Relaxed crystal structures

BS (P-3m1), relaxed in r2SCAN+rVV10:
{"group": "P-3m1", "cell": {"a": 3.051, "c": 6.907}, "sites": [["B", "2c", 0, 0, 0.1229], ["S", "2d", "1/3", "2/3", 0.2438]]}

BS (P42/m), relaxed in r2SCAN+rVV10:
{"group": "P4_2/m", "cell": {"a": 5.838, "c": 3.047}, "sites": [["B", "4j", 0.3511, 0.9775, 0], ["S", "4j", 0.207, 0.2803, 0]]}

BS (I4/m), relaxed in r2SCAN+rVV10:
{"group": "I4/m", "cell": {"a": 11.901, "c": 3.044}, "sites": [["B", "8h", 0.2893, 0.8746, 0], ["B", "8h", 0.6183, 0.2376, 0], ["S", "8h", 0.1301, 0.838, 0], ["S", "8h", 0.8267, 0.4661, 0]]}

BS (C2/m), relaxed in r2SCAN+rVV10:
{"group": "C2/m", "cell": {"a": 17.623, "b": 3.046, "c": 8.828, "beta": 133.42}, "sites": [["B", "4i", 0.7198, 0, 0.1225], ["B", "4i", 0.6311, 0, 0.8571], ["B", "4i", 0.0349, 0, 0.9655], ["S", "4i", 0.8666, 0, 0.2756], ["S", "4i", 0.1886, 0, 0.2101], ["S", "4i", 0.5014, 0, 0.7919]]}

BS (Pnnm), relaxed in r2SCAN+rVV10:
{"group": "Pnnm", "cell": {"a": 5.045, "b": 6.665, "c": 3.063}, "sites": [["B", "4g", 0.0496, 0.1248, 0], ["S", "4g", 0.7694, 0.3329, 0]]}

SiB4S4 (I-4), relaxed in r2SCAN+rVV10:
{"group": "I-4", "cell": {"a": 7.189, "c": 4.598}, "sites": [["Si", "2a", 0, 0, 0], ["B", "8g", 0.1986, 0.1076, 0.265], ["S", "8g", 0.3945, 0.201, 0.0195]]}

B2AsS (P-3m1), relaxed in r2SCAN+rVV10:
{"group": "P-3m1", "cell": {"a": 3.237, "c": 12.223}, "sites": [["B", "2c", 0, 0, 0.0709], ["As", "2d", "1/3", "2/3", 0.1305], ["B", "2d", "1/3", "2/3", 0.2969], ["S", "2d", "2/3", "1/3", 0.362]]}
